Relaxed structures from a DFT study of these cases:
- the reaction MoF6 → MoF5* + F* (opening one of the surface's Si-N bonds) on β-Si3N4(0001) with 6.0 OH and 6.0 NH per nm²
- the reaction O-H* + MoF6 → O-MoF5* + HF on β-Si3N4(0001) with 6.0 OH and 6.0 NH per nm²
- MoF6 adsorbed on β-Si3N4(0001) with 6.0 OH and 6.0 NH per nm²

They can include metastable forms and reference structures, such as a clean host or a free molecule. Learned potentials proposed many of the starting structures, and made any amorphous part.

A slab (F6H36MoN60O9Si45), relaxed in r2SCAN+rVV10 with the first 60 atoms held:
157
Lattice="13.1581 0 0 -6.5791 11.3953 0 0 0 27.5" pbc="T T F"
H 10.907 0.976 6
H 6.859 1.361 6
H 1.971 1.461 6
H 4.328 4.775 6
H 0.28 5.159 6
H 8.55 5.26 6
H -2.251 8.573 6
H 6.859 8.958 6
H 1.971 9.058 6
H 4.546 1.866 6.36
H -0.657 2.727 6.36
H 9.268 3.005 6.359
H -2.033 5.664 6.36
H 5.922 6.525 6.36
H 2.69 6.803 6.359
H 4.546 9.463 6.36
H -0.657 10.323 6.36
H -3.89 10.602 6.359
N 8.772 0 7.197
Si 10.487 0.212 7.197
Si 7.731 1.378 7.197
Si 1.52 2.207 7.197
N -0.203 2.392 7.197
N 4.609 2.426 7.197
N 8.752 2.779 7.197
N 2.193 3.798 7.197
Si 3.908 4.011 7.197
Si 1.152 5.177 7.197
Si 8.099 6.006 7.197
N -1.97 6.225 7.197
N 6.376 6.19 7.197
N 2.173 6.577 7.197
N -4.386 7.597 7.197
Si -2.672 7.809 7.197
Si 7.731 8.975 7.197
Si 1.52 9.804 7.197
N -0.203 9.989 7.197
N 4.609 10.023 7.197
N -4.406 10.375 7.197
N 4.386 0 8.649
N 10.985 1.02 8.649
N 1.97 1.372 8.649
N 6.782 1.406 8.649
Si 5.059 1.591 8.649
Si -1.152 2.42 8.649
Si 9.251 3.586 8.649
N -2.193 3.798 8.649
N 4.406 4.818 8.649
N 0.203 5.205 8.649
N 8.549 5.171 8.649
Si -1.52 5.39 8.649
Si 5.427 6.218 8.649
Si 2.672 7.384 8.649
N 4.386 7.597 8.649
N -2.173 8.617 8.649
N 1.97 8.969 8.649
N 6.782 9.003 8.649
Si 5.059 9.188 8.649
Si -1.152 10.017 8.649
Si -3.908 11.183 8.649
N 8.768 0.006 10.104
Si 10.484 0.209 10.098
Si 7.74 1.395 10.101
Si 1.505 2.219 10.084
N -0.216 2.389 10.096
N 4.616 2.406 10.105
N 8.764 2.795 10.101
N 2.199 3.797 10.113
Si 3.919 3.999 10.103
Si 1.16 5.185 10.102
Si 8.082 5.999 10.099
N -1.958 6.218 10.109
N 6.359 6.195 10.099
N 2.182 6.588 10.103
N 8.769 7.589 10.107
Si -2.673 7.801 10.098
Si 7.734 8.966 10.089
Si 1.516 9.81 10.099
N -0.218 9.987 10.103
N 4.62 10.019 10.094
N -4.4 10.38 10.102
N 10.961 1.024 11.539
N 1.973 1.381 11.533
N 4.416 4.805 11.549
N 0.22 5.169 11.546
N 8.536 5.17 11.546
N -2.245 8.656 11.545
N 2.001 9.001 11.541
N 6.786 8.988 11.533
Si -3.882 11.227 11.506
N 6.801 1.425 11.554
Si 5.09 1.599 11.578
Si -1.162 2.404 11.561
Si 9.257 3.598 11.569
Si -1.489 5.391 11.575
Si 5.412 6.216 11.564
Si 2.658 7.405 11.571
Si 5.057 9.192 11.557
Si -1.147 9.998 11.572
N 4.389 -0.001 11.683
N -2.185 3.802 11.664
N 4.383 7.601 11.656
N -0.128 2.36 12.923
N 6.437 6.236 12.944
N -1.933 6.314 12.945
N 2.102 6.557 12.938
N -0.13 9.955 12.929
N 4.613 10.094 12.932
Si 10.48 0.24 13.015
Si 7.726 1.356 13.029
Si 1.556 2.262 12.966
N 4.586 2.473 12.965
N 8.751 2.741 12.976
Si 3.906 4.05 13.026
Si 1.136 5.172 13.021
Si 8.136 5.99 13.016
Si -2.668 7.829 13.005
Si 7.654 8.831 12.999
Si 1.562 9.818 13.003
N -4.514 10.371 13.001
N 8.779 0.012 13.119
N 2.208 3.824 13.122
N -4.368 7.582 13.101
H -5.144 11.034 13.475
H 4.238 1.857 13.696
H 9.509 2.674 13.655
H 6.043 6.772 13.712
H -3.739 10.27 13.671
H -0.574 2.691 13.77
H -1.741 5.838 13.82
H 2.436 6.941 13.815
H 4.505 9.508 13.751
H -0.61 10.151 13.8
O 2.17 1.407 14.241
O 10.908 1.078 14.346
H 8.446 4.246 14.29
O 0.157 5.127 14.336
O -2.281 8.813 14.268
O 6.752 8.87 14.339
O 2.084 8.968 14.313
O 6.804 1.314 14.37
H 6.116 1.987 14.42
O 4.35 4.853 14.372
H 5.296 5.017 14.445
O 8.592 5.202 14.36
H 11.802 0.898 14.689
H 6.658 9.732 14.786
F 0.216 0.08 15.05
H 0.431 4.517 15.031
H -2.776 8.686 15.084
H 2.176 9.5 15.108
F 0.451 2.354 15.75
F -4.344 10.549 15.832
Mo 1.775 0.991 16.035
F 3.65 0.949 16.114
F 2.216 2.305 17.258
F 0.789 0.335 17.442

A slab (F6H36MoN60O9Si45), relaxed in r2SCAN+rVV10 with the first 60 atoms held:
157
Lattice="13.1581 0 0 -6.5791 11.3953 0 0 0 27.5" pbc="T T F"
H 10.907 0.976 6
H 6.859 1.361 6
H 1.971 1.461 6
H 4.328 4.775 6
H 0.28 5.159 6
H 8.55 5.26 6
H -2.251 8.573 6
H 6.859 8.958 6
H 1.971 9.058 6
H 4.546 1.866 6.36
H -0.657 2.727 6.36
H 9.268 3.005 6.359
H -2.033 5.664 6.36
H 5.922 6.525 6.36
H 2.69 6.803 6.359
H 4.546 9.463 6.36
H -0.657 10.323 6.36
H -3.89 10.602 6.359
N 8.772 0 7.197
Si 10.487 0.212 7.197
Si 7.731 1.378 7.197
Si 1.52 2.207 7.197
N -0.203 2.392 7.197
N 4.609 2.426 7.197
N 8.752 2.779 7.197
N 2.193 3.798 7.197
Si 3.908 4.011 7.197
Si 1.152 5.177 7.197
Si 8.099 6.006 7.197
N -1.97 6.225 7.197
N 6.376 6.19 7.197
N 2.173 6.577 7.197
N -4.386 7.597 7.197
Si -2.672 7.809 7.197
Si 7.731 8.975 7.197
Si 1.52 9.804 7.197
N -0.203 9.989 7.197
N 4.609 10.023 7.197
N -4.406 10.375 7.197
N 4.386 0 8.649
N 10.985 1.02 8.649
N 1.97 1.372 8.649
N 6.782 1.406 8.649
Si 5.059 1.591 8.649
Si -1.152 2.42 8.649
Si 9.251 3.586 8.649
N -2.193 3.798 8.649
N 4.406 4.818 8.649
N 0.203 5.205 8.649
N 8.549 5.171 8.649
Si -1.52 5.39 8.649
Si 5.427 6.218 8.649
Si 2.672 7.384 8.649
N 4.386 7.597 8.649
N -2.173 8.617 8.649
N 1.97 8.969 8.649
N 6.782 9.003 8.649
Si 5.059 9.188 8.649
Si -1.152 10.017 8.649
Si -3.908 11.183 8.649
N 8.776 0.002 10.111
Si 10.494 0.2 10.099
Si 7.739 1.385 10.103
Si 1.51 2.211 10.103
N -0.219 2.395 10.1
N 4.615 2.415 10.102
N 8.763 2.79 10.1
N 2.19 3.801 10.111
Si 3.909 4.002 10.096
Si 1.159 5.19 10.099
Si 8.084 6.006 10.099
N -1.965 6.21 10.1
N 6.358 6.189 10.098
N 2.181 6.593 10.098
N 8.771 7.593 10.111
Si -2.67 7.8 10.103
Si 7.737 8.982 10.096
Si 1.511 9.807 10.096
N -0.216 9.989 10.102
N 4.619 10.009 10.098
N -4.4 10.387 10.102
N 10.997 0.997 11.548
N 4.379 4.825 11.535
N 0.217 5.227 11.548
N 8.523 5.172 11.548
N 1.988 8.989 11.535
N 6.79 8.977 11.535
N 4.386 0 11.623
N 1.969 1.393 11.555
N 6.801 1.397 11.555
Si 5.076 1.584 11.57
Si -1.159 2.406 11.568
Si 9.242 3.6 11.568
Si -1.504 5.39 11.568
Si 5.41 6.205 11.56
Si 2.669 7.406 11.56
N -2.191 8.606 11.555
Si 5.079 9.179 11.56
Si -1.167 10.006 11.57
Si -3.91 11.201 11.569
N -2.193 3.799 11.669
N 4.386 7.597 11.662
N 4.599 2.481 12.94
N -0.151 9.97 12.94
N -4.449 10.34 12.94
Si 10.477 0.218 13.013
Si 7.729 1.339 13.02
Si 1.555 2.225 13.02
N -0.151 2.414 12.964
N 8.745 2.723 12.964
Si 3.901 4.025 13.007
Si 1.152 5.166 13.013
Si 8.108 6.012 13.013
N 6.405 6.201 12.967
N -2.015 6.259 12.964
N 2.168 6.547 12.967
Si -2.705 7.831 13.02
Si 7.721 8.963 13.007
Si 1.536 9.803 13.007
N 4.585 10.043 12.967
N 2.2 3.813 13.134
N 8.756 7.596 13.135
N 2.202 11.382 13.134
H 9.503 2.651 13.641
H -0.468 3.106 13.641
H -2.457 5.638 13.641
H 2.932 6.465 13.637
H 6.093 6.903 13.638
H 4.132 9.422 13.637
H 5.008 2.121 13.799
H -0.667 9.799 13.799
H -4.341 10.874 13.799
O 10.926 1.084 14.323
O 1.949 1.353 14.348
O 6.776 1.434 14.348
H 11.853 1.364 14.276
H 8.413 4.246 14.275
O 4.348 4.869 14.332
O 0.177 5.121 14.323
H 5.274 5.152 14.285
O 8.634 5.19 14.322
H -0.529 5.785 14.276
H 1.825 8.05 14.285
O -2.147 8.61 14.348
O 6.767 8.929 14.332
O 2.042 8.994 14.332
H 6.058 9.588 14.284
H 6.731 0.643 14.895
H 2.658 1.707 14.894
H -2.81 9.037 14.9
F 4.186 1.488 16.074
F -3.37 10.48 16.093
F -0.805 10.827 16.081
Mo 4.394 0.01 17.191
F 3 0.601 18.211
F 5.607 0.934 18.193
F -1.991 9.911 18.224

A slab (F6H36MoN60O9Si45), relaxed in r2SCAN+rVV10 with the first 60 atoms held:
157
Lattice="13.1581 0 0 -6.5791 11.3953 0 0 0 27.5" pbc="T T F"
H 10.907 0.976 6
H 6.859 1.361 6
H 1.971 1.461 6
H 4.328 4.775 6
H 0.28 5.159 6
H 8.55 5.26 6
H -2.251 8.573 6
H 6.859 8.958 6
H 1.971 9.058 6
H 4.546 1.866 6.36
H -0.657 2.727 6.36
H 9.268 3.005 6.359
H -2.033 5.664 6.36
H 5.922 6.525 6.36
H 2.69 6.803 6.359
H 4.546 9.463 6.36
H -0.657 10.323 6.36
H -3.89 10.602 6.359
N 8.772 0 7.197
Si 10.487 0.212 7.197
Si 7.731 1.378 7.197
Si 1.52 2.207 7.197
N -0.203 2.392 7.197
N 4.609 2.426 7.197
N 8.752 2.779 7.197
N 2.193 3.798 7.197
Si 3.908 4.011 7.197
Si 1.152 5.177 7.197
Si 8.099 6.006 7.197
N -1.97 6.225 7.197
N 6.376 6.19 7.197
N 2.173 6.577 7.197
N -4.386 7.597 7.197
Si -2.672 7.809 7.197
Si 7.731 8.975 7.197
Si 1.52 9.804 7.197
N -0.203 9.989 7.197
N 4.609 10.023 7.197
N -4.406 10.375 7.197
N 4.386 0 8.649
N 10.985 1.02 8.649
N 1.97 1.372 8.649
N 6.782 1.406 8.649
Si 5.059 1.591 8.649
Si -1.152 2.42 8.649
Si 9.251 3.586 8.649
N -2.193 3.798 8.649
N 4.406 4.818 8.649
N 0.203 5.205 8.649
N 8.549 5.171 8.649
Si -1.52 5.39 8.649
Si 5.427 6.218 8.649
Si 2.672 7.384 8.649
N 4.386 7.597 8.649
N -2.173 8.617 8.649
N 1.97 8.969 8.649
N 6.782 9.003 8.649
Si 5.059 9.188 8.649
Si -1.152 10.017 8.649
Si -3.908 11.183 8.649
N 8.767 0.006 10.103
Si 10.484 0.208 10.098
Si 7.74 1.395 10.1
Si 1.505 2.217 10.086
N -0.216 2.387 10.096
N 4.614 2.406 10.104
N 8.762 2.796 10.1
N 2.199 3.796 10.114
Si 3.919 3.999 10.103
Si 1.16 5.185 10.103
Si 8.081 5.999 10.099
N -1.958 6.219 10.109
N 6.358 6.196 10.1
N 2.184 6.587 10.103
N 8.768 7.59 10.108
Si -2.673 7.8 10.097
Si 7.733 8.968 10.091
Si 1.516 9.81 10.099
N -0.217 9.986 10.102
N 4.621 10.019 10.095
N -4.399 10.38 10.101
N 10.957 1.024 11.538
N 1.972 1.378 11.539
N 4.418 4.803 11.55
N 0.221 5.17 11.547
N 8.534 5.171 11.546
N -2.244 8.654 11.546
N 2.002 9 11.54
N 6.79 8.997 11.538
Si -3.879 11.226 11.505
N 6.8 1.428 11.552
Si 5.09 1.598 11.573
Si -1.167 2.405 11.558
Si 9.255 3.599 11.568
Si -1.489 5.389 11.574
Si 5.412 6.216 11.565
Si 2.659 7.403 11.572
Si 5.058 9.195 11.561
Si -1.146 9.996 11.57
N 4.393 -0.001 11.678
N -2.188 3.803 11.658
N 4.384 7.604 11.658
N -0.136 2.369 12.918
N 6.436 6.237 12.946
N -1.934 6.308 12.945
N 2.106 6.552 12.937
N -0.131 9.95 12.929
N 4.612 10.098 12.936
Si 10.475 0.244 13.016
Si 7.725 1.357 13.026
Si 1.546 2.259 12.972
N 4.576 2.468 12.962
N 8.75 2.742 12.974
Si 3.902 4.05 13.027
Si 1.137 5.168 13.023
Si 8.135 5.994 13.016
Si -2.668 7.823 13.002
Si 7.662 8.847 13.004
Si 1.561 9.815 13.002
N -4.477 10.363 13.007
N 8.772 0.011 13.116
N 2.207 3.818 13.12
N -4.369 7.586 13.101
H -5.029 11.057 13.532
H -3.674 10.214 13.635
H 4.217 1.847 13.683
H 9.508 2.672 13.653
H 6.047 6.789 13.706
H -0.585 2.694 13.767
H -1.745 5.83 13.82
H 2.449 6.928 13.815
H 4.502 9.511 13.755
H -0.613 10.129 13.802
O 10.874 1.098 14.341
O 2.065 1.375 14.268
H 8.45 4.25 14.292
O 0.161 5.124 14.34
O -2.279 8.805 14.269
O 6.769 8.886 14.348
O 2.082 8.967 14.313
O 6.788 1.333 14.359
H 6.115 2.024 14.371
O 4.357 4.853 14.367
H 5.301 5.041 14.414
O 8.595 5.206 14.359
H 11.747 0.931 14.737
H 6.646 9.753 14.785
H 0.449 4.528 15.043
H -2.746 8.641 15.095
H 2.183 9.501 15.105
F 0.109 0.024 15.182
F 0.065 2.304 15.757
F -4.289 10.802 15.766
Mo 1.56 1.14 16.084
F 2.223 2.881 16.256
F 2.974 0.991 17.273
F 0.543 0.683 17.54

A slab (F6H36MoN60O9Si45), relaxed in r2SCAN+rVV10 with the first 60 atoms held:
157
Lattice="13.1581 0 0 -6.5791 11.3953 0 0 0 27.5" pbc="T T F"
H 10.907 0.976 6
H 6.859 1.361 6
H 1.971 1.461 6
H 4.328 4.775 6
H 0.28 5.159 6
H 8.55 5.26 6
H -2.251 8.573 6
H 6.859 8.958 6
H 1.971 9.058 6
H 4.546 1.866 6.36
H -0.657 2.727 6.36
H 9.268 3.005 6.359
H -2.033 5.664 6.36
H 5.922 6.525 6.36
H 2.69 6.803 6.359
H 4.546 9.463 6.36
H -0.657 10.323 6.36
H -3.89 10.602 6.359
N 8.772 0 7.197
Si 10.487 0.212 7.197
Si 7.731 1.378 7.197
Si 1.52 2.207 7.197
N -0.203 2.392 7.197
N 4.609 2.426 7.197
N 8.752 2.779 7.197
N 2.193 3.798 7.197
Si 3.908 4.011 7.197
Si 1.152 5.177 7.197
Si 8.099 6.006 7.197
N -1.97 6.225 7.197
N 6.376 6.19 7.197
N 2.173 6.577 7.197
N -4.386 7.597 7.197
Si -2.672 7.809 7.197
Si 7.731 8.975 7.197
Si 1.52 9.804 7.197
N -0.203 9.989 7.197
N 4.609 10.023 7.197
N -4.406 10.375 7.197
N 4.386 0 8.649
N 10.985 1.02 8.649
N 1.97 1.372 8.649
N 6.782 1.406 8.649
Si 5.059 1.591 8.649
Si -1.152 2.42 8.649
Si 9.251 3.586 8.649
N -2.193 3.798 8.649
N 4.406 4.818 8.649
N 0.203 5.205 8.649
N 8.549 5.171 8.649
Si -1.52 5.39 8.649
Si 5.427 6.218 8.649
Si 2.672 7.384 8.649
N 4.386 7.597 8.649
N -2.173 8.617 8.649
N 1.97 8.969 8.649
N 6.782 9.003 8.649
Si 5.059 9.188 8.649
Si -1.152 10.017 8.649
Si -3.908 11.183 8.649
N 8.776 0.002 10.111
Si 10.494 0.2 10.099
Si 7.739 1.385 10.102
Si 1.51 2.211 10.103
N -0.219 2.395 10.1
N 4.615 2.415 10.102
N 8.762 2.791 10.1
N 2.19 3.801 10.111
Si 3.909 4.002 10.097
Si 1.159 5.19 10.099
Si 8.084 6.006 10.099
N -1.965 6.21 10.1
N 6.358 6.189 10.098
N 2.181 6.593 10.098
N 8.771 7.593 10.111
Si -2.67 7.799 10.102
Si 7.738 8.981 10.096
Si 1.511 9.807 10.096
N -0.216 9.989 10.102
N 4.619 10.009 10.098
N -4.4 10.387 10.102
N 10.997 0.997 11.548
N 4.379 4.825 11.535
N 0.217 5.227 11.548
N 8.522 5.171 11.548
N 1.989 8.989 11.535
N 6.79 8.977 11.535
N 4.386 0 11.625
N 1.969 1.393 11.555
N 6.801 1.397 11.555
Si 5.076 1.584 11.57
Si -1.159 2.406 11.568
Si 9.242 3.6 11.568
Si -1.504 5.39 11.568
Si 5.41 6.205 11.561
Si 2.669 7.406 11.561
N -2.192 8.606 11.554
Si 5.079 9.179 11.561
Si -1.167 10.005 11.569
Si -3.91 11.201 11.57
N -2.193 3.799 11.669
N 4.386 7.597 11.662
N 4.6 2.483 12.94
N -0.15 9.967 12.939
N -4.45 10.34 12.94
Si 10.477 0.218 13.014
Si 7.728 1.339 13.019
Si 1.555 2.225 13.019
N -0.151 2.414 12.964
N 8.745 2.723 12.964
Si 3.901 4.026 13.008
Si 1.152 5.166 13.013
Si 8.108 6.011 13.014
N 6.405 6.201 12.968
N -2.014 6.26 12.964
N 2.167 6.547 12.967
Si -2.705 7.832 13.02
Si 7.721 8.962 13.007
Si 1.536 9.802 13.007
N 4.586 10.043 12.968
N 2.2 3.813 13.135
N 8.756 7.595 13.135
N 2.203 11.382 13.135
H 9.505 2.649 13.641
H -0.468 3.107 13.641
H -2.457 5.639 13.641
H 2.93 6.467 13.638
H 6.093 6.903 13.638
H 4.133 9.422 13.638
H 4.997 2.114 13.801
H -0.667 9.817 13.802
H -4.337 10.871 13.8
O 10.927 1.084 14.323
O 1.951 1.353 14.347
O 6.773 1.427 14.346
H 11.854 1.365 14.275
H 8.414 4.246 14.274
O 4.347 4.87 14.332
O 0.177 5.122 14.323
H 5.274 5.152 14.286
O 8.634 5.189 14.322
H -0.53 5.785 14.275
H 1.822 8.054 14.292
O -2.15 8.613 14.347
O 6.766 8.927 14.331
O 2.045 8.996 14.332
H 6.058 9.588 14.284
H 6.761 0.649 14.912
H 2.651 1.716 14.9
H -2.818 9.027 14.903
F 4.19 1.477 16.078
F -3.38 10.473 16.104
F -0.813 10.814 16.083
Mo 4.393 0.001 17.195
F 3.004 0.607 18.213
F 5.607 0.917 18.207
F -1.987 9.901 18.224

A slab (F6H36MoN60O9Si45), relaxed in r2SCAN+rVV10 with the first 60 atoms held:
157
Lattice="13.1581 0 0 -6.5791 11.3953 0 0 0 27.5" pbc="T T F"
H 10.907 0.976 6
H 6.859 1.361 6
H 1.971 1.461 6
H 4.328 4.775 6
H 0.28 5.159 6
H 8.55 5.26 6
H -2.251 8.573 6
H 6.859 8.958 6
H 1.971 9.058 6
H 4.546 1.866 6.36
H -0.657 2.727 6.36
H 9.268 3.005 6.359
H -2.033 5.664 6.36
H 5.922 6.525 6.36
H 2.69 6.803 6.359
H 4.546 9.463 6.36
H -0.657 10.323 6.36
H -3.89 10.602 6.359
N 8.772 0 7.197
Si 10.487 0.212 7.197
Si 7.731 1.378 7.197
Si 1.52 2.207 7.197
N -0.203 2.392 7.197
N 4.609 2.426 7.197
N 8.752 2.779 7.197
N 2.193 3.798 7.197
Si 3.908 4.011 7.197
Si 1.152 5.177 7.197
Si 8.099 6.006 7.197
N -1.97 6.225 7.197
N 6.376 6.19 7.197
N 2.173 6.577 7.197
N -4.386 7.597 7.197
Si -2.672 7.809 7.197
Si 7.731 8.975 7.197
Si 1.52 9.804 7.197
N -0.203 9.989 7.197
N 4.609 10.023 7.197
N -4.406 10.375 7.197
N 4.386 0 8.649
N 10.985 1.02 8.649
N 1.97 1.372 8.649
N 6.782 1.406 8.649
Si 5.059 1.591 8.649
Si -1.152 2.42 8.649
Si 9.251 3.586 8.649
N -2.193 3.798 8.649
N 4.406 4.818 8.649
N 0.203 5.205 8.649
N 8.549 5.171 8.649
Si -1.52 5.39 8.649
Si 5.427 6.218 8.649
Si 2.672 7.384 8.649
N 4.386 7.597 8.649
N -2.173 8.617 8.649
N 1.97 8.969 8.649
N 6.782 9.003 8.649
Si 5.059 9.188 8.649
Si -1.152 10.017 8.649
Si -3.908 11.183 8.649
N 8.772 0 10.119
Si 10.492 0.198 10.098
Si 7.739 1.39 10.098
Si 1.505 2.209 10.098
N -0.22 2.397 10.099
N 4.614 2.408 10.101
N 8.765 2.791 10.099
N 2.193 3.798 10.118
Si 3.914 3.997 10.099
Si 1.161 5.189 10.098
Si 8.083 6.008 10.098
N -1.966 6.208 10.099
N 6.357 6.195 10.1
N 2.186 6.59 10.1
N -4.386 7.597 10.119
Si -2.666 7.796 10.098
Si 7.74 8.988 10.099
Si 1.504 9.806 10.099
N -0.221 9.994 10.101
N 4.614 10.005 10.1
N -4.393 10.389 10.1
N 10.996 0.995 11.548
N 1.943 1.377 11.55
N 4.415 4.794 11.549
N 0.22 5.226 11.548
N 8.522 5.174 11.548
N 1.945 8.974 11.549
N 6.799 9.022 11.549
N 6.8 1.427 11.55
Si 5.079 1.587 11.566
Si -1.165 2.405 11.562
Si 9.245 3.605 11.562
Si -1.5 5.386 11.562
Si 5.414 6.203 11.565
Si 2.664 7.403 11.565
N -2.164 8.592 11.55
Si 5.079 9.184 11.565
Si -1.165 10.002 11.566
Si -3.915 11.201 11.566
N 4.385 0 11.666
N -2.193 3.799 11.659
N 4.385 7.597 11.665
Si 10.471 0.223 13.016
Si 7.734 1.36 13.015
Si 1.534 2.219 13.015
N -0.169 2.421 12.967
N 4.568 2.447 12.967
N 8.76 2.735 12.967
Si 3.89 4.021 13.017
Si 1.15 5.157 13.016
Si 8.116 6.015 13.016
N -2.01 6.241 12.967
N 6.413 6.215 12.97
N 2.174 6.534 12.97
Si -2.689 7.816 13.015
Si 7.73 8.954 13.017
Si 1.538 9.816 13.017
N -0.164 10.014 12.967
N 4.572 10.043 12.97
N -4.408 10.331 12.967
N 8.775 0.001 13.141
N 2.192 3.8 13.141
N -4.386 7.595 13.141
H 9.528 2.645 13.631
H -0.476 3.13 13.632
H -2.471 5.621 13.632
H 2.941 6.444 13.636
H 6.106 6.924 13.636
H 4.11 9.423 13.635
H 4.133 1.831 13.653
H -3.656 10.261 13.652
H -0.48 10.699 13.653
H 1.844 0.452 14.288
O 10.925 1.092 14.32
O 6.769 1.328 14.329
O 2.044 1.399 14.329
H 11.843 1.398 14.255
H 6.048 1.974 14.288
H 8.45 4.238 14.252
O 4.341 4.89 14.322
O 0.172 5.115 14.321
H 5.26 5.193 14.26
O 8.642 5.186 14.32
H -0.551 5.758 14.259
H 1.866 8.044 14.263
O -2.234 8.669 14.329
O 6.753 8.909 14.323
H -1.314 8.969 14.289
O 2.066 8.991 14.322
H 6.031 9.555 14.262
F 4.484 1.491 16.017
F -0.954 10.567 16.018
F -3.533 10.738 16.02
Mo 4.385 0.003 17.089
F 5.725 0.672 18.131
F 3.138 0.829 18.133
F -2.283 9.906 18.134

A slab (F6H36MoN60O9Si45), relaxed in r2SCAN+rVV10 with the first 60 atoms held:
157
Lattice="13.1581 0 0 -6.5791 11.3953 0 0 0 27.5" pbc="T T F"
H 10.907 0.976 6
H 6.859 1.361 6
H 1.971 1.461 6
H 4.328 4.775 6
H 0.28 5.159 6
H 8.55 5.26 6
H -2.251 8.573 6
H 6.859 8.958 6
H 1.971 9.058 6
H 4.546 1.866 6.36
H -0.657 2.727 6.36
H 9.268 3.005 6.359
H -2.033 5.664 6.36
H 5.922 6.525 6.36
H 2.69 6.803 6.359
H 4.546 9.463 6.36
H -0.657 10.323 6.36
H -3.89 10.602 6.359
N 8.772 0 7.197
Si 10.487 0.212 7.197
Si 7.731 1.378 7.197
Si 1.52 2.207 7.197
N -0.203 2.392 7.197
N 4.609 2.426 7.197
N 8.752 2.779 7.197
N 2.193 3.798 7.197
Si 3.908 4.011 7.197
Si 1.152 5.177 7.197
Si 8.099 6.006 7.197
N -1.97 6.225 7.197
N 6.376 6.19 7.197
N 2.173 6.577 7.197
N -4.386 7.597 7.197
Si -2.672 7.809 7.197
Si 7.731 8.975 7.197
Si 1.52 9.804 7.197
N -0.203 9.989 7.197
N 4.609 10.023 7.197
N -4.406 10.375 7.197
N 4.386 0 8.649
N 10.985 1.02 8.649
N 1.97 1.372 8.649
N 6.782 1.406 8.649
Si 5.059 1.591 8.649
Si -1.152 2.42 8.649
Si 9.251 3.586 8.649
N -2.193 3.798 8.649
N 4.406 4.818 8.649
N 0.203 5.205 8.649
N 8.549 5.171 8.649
Si -1.52 5.39 8.649
Si 5.427 6.218 8.649
Si 2.672 7.384 8.649
N 4.386 7.597 8.649
N -2.173 8.617 8.649
N 1.97 8.969 8.649
N 6.782 9.003 8.649
Si 5.059 9.188 8.649
Si -1.152 10.017 8.649
Si -3.908 11.183 8.649
N 8.772 0 10.119
Si 10.492 0.197 10.098
Si 7.74 1.39 10.098
Si 1.505 2.209 10.099
N -0.22 2.396 10.099
N 4.614 2.409 10.101
N 8.765 2.791 10.098
N 2.193 3.798 10.119
Si 3.914 3.997 10.099
Si 1.162 5.19 10.098
Si 8.083 6.009 10.098
N -1.966 6.208 10.098
N 6.357 6.196 10.101
N 2.187 6.59 10.101
N -4.386 7.598 10.12
Si -2.666 7.796 10.099
Si 7.74 8.989 10.099
Si 1.504 9.806 10.099
N -0.222 9.994 10.101
N 4.614 10.004 10.101
N -4.393 10.389 10.101
N 10.996 0.993 11.549
N 0.22 5.228 11.548
N 8.52 5.174 11.548
N 1.941 1.377 11.552
N 6.8 1.429 11.55
Si 5.079 1.587 11.565
Si -1.166 2.404 11.56
Si 9.245 3.606 11.559
N 4.415 4.792 11.551
Si -1.5 5.383 11.559
Si 5.413 6.203 11.565
Si 2.664 7.405 11.565
N -2.162 8.589 11.552
N 1.94 8.974 11.552
N 6.801 9.026 11.552
Si 5.08 9.184 11.565
Si -1.166 10.002 11.565
Si -3.914 11.202 11.565
N 4.386 0.001 11.658
N -2.193 3.797 11.654
N 4.386 7.597 11.664
Si 10.471 0.222 13.017
Si 7.737 1.364 13.014
Si 1.53 2.221 13.016
N -0.172 2.424 12.966
N 4.567 2.443 12.97
N 8.765 2.735 12.965
Si 3.888 4.019 13.018
Si 1.15 5.16 13.016
Si 8.115 6.014 13.017
N -2.016 6.232 12.963
N 6.412 6.216 12.97
N 2.177 6.534 12.971
Si -2.686 7.809 13.017
Si 7.735 8.957 13.019
Si 1.533 9.817 13.019
N -0.17 10.02 12.973
N 4.569 10.041 12.971
N -4.397 10.331 12.971
N 8.772 0.001 13.144
N 2.19 3.801 13.141
N -4.385 7.595 13.145
H 4.121 1.817 13.64
H 9.534 2.645 13.629
H -0.48 3.134 13.63
H -2.476 5.611 13.629
H 2.945 6.442 13.635
H 6.105 6.925 13.636
H 4.106 9.421 13.635
H -3.63 10.258 13.641
H -0.487 10.726 13.637
H -1.306 8.986 14.235
H 1.864 0.45 14.262
O 10.925 1.092 14.32
O 6.767 1.347 14.324
O 2.035 1.402 14.331
H 11.843 1.399 14.253
H 6.043 1.989 14.253
H 8.447 4.235 14.25
O 4.34 4.887 14.323
O 0.17 5.119 14.32
H 5.261 5.189 14.264
O 8.638 5.184 14.32
H -0.556 5.76 14.253
H 1.865 8.04 14.257
O -2.212 8.649 14.33
O 6.755 8.917 14.323
O 2.058 8.988 14.323
H 6.03 9.558 14.254
F -2.248 11.339 15.128
F 5.025 1.916 16.59
F -0.25 11.024 16.72
Mo 4.601 0.17 16.947
F 2.845 0.629 17.152
F -2.454 9.829 17.243
F 4.917 0.458 18.719
